Relaxed surfaces of Sc2ZrN (Immm)

Miller indices refer to the conventional cell with roughly a = 3.3 Å, b = 4.5 Å, c = 10.0 Å. A slab's termination, or an adsorbate's site, needn't be the most stable one. Unless it was free, the lattice is the bulk crystal's, which may come from another functional.

A (103) slab (7 N, 14 Sc and 7 Zr atoms), relaxed in r2SCAN:
28
Lattice="4.4745 0 0 -2.2373 7.0166 0 0 0 29.2387" pbc="T T F"
N 0 2.464 7.635
Sc 0 4.6 7.627
Zr 2.237 2.443 7.715
Sc 0 0.223 7.781
Zr 2.237 0.114 9.894
Sc 0 2.358 9.905
N 0 0.13 9.963
Sc 2.237 4.892 10.024
Sc 0 0.031 12.172
Zr 0 4.817 12.296
N 2.237 4.825 12.278
Sc 2.237 2.593 12.386
Sc 2.237 4.753 14.519
Zr 0 2.518 14.619
N 2.237 2.518 14.619
Sc 2.237 0.284 14.72
Zr 0 0.22 16.943
Sc 2.237 2.444 16.852
N 2.237 0.212 16.961
Sc 0 5.006 17.067
Sc 2.237 0.145 19.215
Sc 0 2.679 19.333
N 0 4.907 19.276
Zr 2.237 4.923 19.344
Zr 2.237 2.594 21.524
Sc 0 4.814 21.458
Sc 0 0.437 21.611
N 0 2.573 21.604

A (010) slab (7 N, 14 Sc and 7 Zr atoms), relaxed in r2SCAN:
28
Lattice="3.2822 0 0 0 9.9989 0 0 0 28.4235" pbc="T T F"
N 1.641 4.999 7.417
Sc 0 3.551 7.544
Sc 0 6.448 7.544
Zr 0 0 7.653
N 0 0 9.748
Sc 1.641 1.54 9.702
Zr 1.641 4.999 9.749
Sc 1.641 8.459 9.702
Zr 0 0 11.969
Sc 0 3.474 11.979
N 1.641 4.999 11.978
Sc 0 6.525 11.979
N 0 0 14.212
Sc 1.641 1.513 14.212
Zr 1.641 4.999 14.212
Sc 1.641 8.486 14.212
Sc 0 3.474 16.444
N 1.641 4.999 16.446
Sc 0 6.525 16.444
Zr 0 0 16.454
N 0 0 18.675
Sc 1.641 1.54 18.722
Zr 1.641 4.999 18.675
Sc 1.641 8.459 18.722
Zr 0 0 20.771
Sc 0 3.551 20.879
Sc 0 6.448 20.879
N 1.641 4.999 21.007

A (001) slab (3 N, 6 Sc and 3 Zr atoms), relaxed in r2SCAN:
12
Lattice="3.2822 0 0 0 4.4745 0 0 0 28.0367" pbc="T T F"
Sc 0 0 7.562
N 1.641 0 8.99
Zr 1.641 2.237 9.055
Sc 0 0 10.559
Sc 1.641 2.237 12.495
Zr 0 0 14.018
N 0 2.237 14.018
Sc 1.641 2.237 15.541
Sc 0 0 17.477
N 1.641 0 19.047
Zr 1.641 2.237 18.981
Sc 0 0 20.475

A (105) slab (7 N, 14 Sc and 7 Zr atoms), relaxed in r2SCAN:
28
Lattice="4.4745 0 0 -2.2373 9.6085 0 0 0 26.133" pbc="T T F"
Sc 0 1.983 7.578
N 0 4.064 7.988
Zr 2.237 4.036 8.11
Sc 0 6.125 8.54
Sc 2.237 8.545 9.266
N 0 1.161 9.597
Zr 2.237 1.233 9.625
Sc 0 3.389 10.189
Sc 2.237 5.806 10.905
Zr 0 7.982 11.346
N 2.237 8.03 11.379
Sc 0 0.596 11.787
Sc 2.237 3.006 12.626
Zr 0 5.203 13.066
N 2.237 5.203 13.066
Sc 2.237 7.399 13.507
Sc 2.237 0.201 14.346
Zr 0 2.423 14.787
N 2.237 2.375 14.754
Sc 2.237 4.599 15.228
Sc 0 7.017 15.944
N 0 9.244 16.535
Zr 2.237 9.172 16.508
Sc 2.237 1.86 16.867
Sc 0 4.28 17.593
Zr 2.237 6.37 18.023
N 0 6.341 18.145
Sc 0 8.423 18.555
